Relaxed crystal structures

Cd3W4Se8Cl6 (P312), relaxed in r2SCAN:
{"group": "P312", "cell": {"a": 6.639, "c": 13.724}, "sites": [["W", "1a", 0, 0, 0], ["W", "3j", 0.5001, 0.4999, 0], ["Se", "2i", "2/3", "1/3", 0.1211], ["Se", "6l", 0.1669, 0.3334, 0.1209], ["Cd", "1b", 0, 0, 0.5], ["Cd", "1d", "1/3", "2/3", 0.5], ["Cd", "1f", "2/3", "1/3", 0.5], ["Cl", "6l", 0.3337, 0.0003, 0.3946]]}

W8HSe16 (P-6m2), relaxed in r2SCAN:
{"group": "P-6m2", "cell": {"a": 6.627, "c": 13.729}, "sites": [["H", "1a", 0, 0, 0], ["W", "3j", 0.1749, 0.8251, 0], ["W", "1e", "2/3", "1/3", 0], ["Se", "6n", 0.8324, 0.1676, 0.1215], ["Se", "2h", "1/3", "2/3", 0.1282], ["W", "3k", 0.8332, 0.1668, 0.5], ["W", "1d", "1/3", "2/3", 0.5], ["Se", "6n", 0.1666, 0.8334, 0.3789], ["Se", "2i", "2/3", "1/3", 0.3788]]}

Cu3Cd2Al3Te6Se2 (P2), relaxed in r2SCAN:
{"group": "P2", "cell": {"a": 6.055, "b": 12.091, "c": 6.055, "beta": 89.71}, "sites": [["Cd", "1a", 0, 0, 0], ["Cd", "1d", 0.5, -0.0001, 0.5], ["Se", "2e", 0.2553, 0.1308, 0.2464], ["Cu", "1b", 0, 0.2355, 0.5], ["Al", "1c", 0.5, 0.2329, 0], ["Te", "2e", 0.2521, 0.3562, 0.7418], ["Cu", "1d", 0.5, 0.4804, 0.5], ["Al", "1a", 0, 0.4797, 0], ["Te", "2e", 0.258, 0.6032, 0.2513], ["Cu", "1c", 0.5, 0.7261, 0], ["Al", "1b", 0, 0.7288, 0.5], ["Te", "2e", 0.2549, 0.8494, 0.7534]]}

Cu3Cd2Zn2Al3Te8Se2 (C2), relaxed in r2SCAN:
{"group": "C2", "cell": {"a": 6.061, "b": 30.356, "c": 6.06, "beta": 89.75}, "sites": [["Cd", "2a", 0, 0, 0], ["Cd", "2b", 0, 0.4977, 0.5], ["Se", "4c", 0.2528, 0.0507, 0.2522], ["Zn", "2b", 0, 0.0939, 0.5], ["Zn", "2a", 0, 0.5936, 0], ["Te", "4c", 0.2565, 0.1445, 0.7454], ["Cu", "2b", 0, 0.6941, 0.5], ["Al", "2a", 0, 0.193, 0], ["Te", "4c", 0.2579, 0.2426, 0.248], ["Cu", "2a", 0, 0.7921, 0], ["Al", "2b", 0, 0.292, 0.5], ["Te", "4c", 0.2522, 0.341, 0.7567], ["Cu", "2a", 0, 0.3892, 0], ["Al", "2b", 0, 0.8915, 0.5], ["Te", "4c", 0.2468, 0.4389, 0.241]]}

Cu3Cd2Zn2GaAl2Te8Se2 (C2), relaxed in r2SCAN:
{"group": "C2", "cell": {"a": 6.06, "b": 30.361, "c": 6.059, "beta": 89.75}, "sites": [["Cd", "2a", 0, 0, 0], ["Cd", "2b", 0, 0.4979, 0.5], ["Se", "4c", 0.2527, 0.0507, 0.2521], ["Zn", "2b", 0, 0.094, 0.5], ["Zn", "2a", 0, 0.5937, 0], ["Te", "4c", 0.2564, 0.1446, 0.7455], ["Cu", "2b", 0, 0.6942, 0.5], ["Al", "2a", 0, 0.1933, 0], ["Te", "4c", 0.2596, 0.2426, 0.2477], ["Cu", "2a", 0, 0.7921, 0], ["Ga", "2b", 0, 0.2921, 0.5], ["Te", "4c", 0.2525, 0.3412, 0.7585], ["Cu", "2a", 0, 0.3893, 0], ["Al", "2b", 0, 0.8914, 0.5], ["Te", "4c", 0.2468, 0.4389, 0.2413]]}

CdAl3Sb3Se (R3m), relaxed in r2SCAN:
{"group": "R3m", "cell": {"a": 8.709, "c": 10.664}, "sites": [["Cd", "3a", 0, 0, 0.012], ["Se", "3a", 0, 0, 0.2733], ["Al", "9b", 0.4983, 0.5017, 0.0113], ["Sb", "9b", 0.4957, 0.5043, 0.259]]}

Cu3Cd2Zn2Al3Te8Se2 (P1), relaxed in r2SCAN:
{"group": "P1", "cell": {"a": 6.067, "b": 15.367, "c": 6.08, "alpha": 90.22, "beta": 89.96, "gamma": 78.74}, "sites": [["Cd", "1a", 0, 0, 0], ["Zn", "1a", 0.4946, -0.0064, 0.4849], ["Te", "1a", 0.2184, 0.1098, 0.2467], ["Te", "1a", 0.6688, 0.1027, 0.7407], ["Cd", "1a", 0.8846, 0.2162, 0.5017], ["Zn", "1a", 0.3937, 0.2157, -0.013], ["Te", "1a", 0.1002, 0.3278, 0.7536], ["Te", "1a", 0.5694, 0.3255, 0.2362], ["Cu", "1a", 0.2722, 0.425, 0.4792], ["Al", "1a", 0.7936, 0.4239, 0.0068], ["Se", "1a", 0.9856, 0.5159, 0.2411], ["Te", "1a", 0.4904, 0.515, 0.7388], ["Cu", "1a", 0.1709, 0.6043, -0.0141], ["Al", "1a", 0.7114, 0.6075, 0.4858], ["Se", "1a", 0.9022, 0.6961, 0.7317], ["Te", "1a", 0.3934, 0.6968, 0.2288], ["Cu", "1a", 0.6136, 0.7865, 0.9722], ["Al", "1a", 0.0929, 0.7891, 0.4995], ["Te", "1a", 0.7904, 0.8846, 0.2427], ["Te", "1a", 0.3123, 0.8869, 0.7372]]}
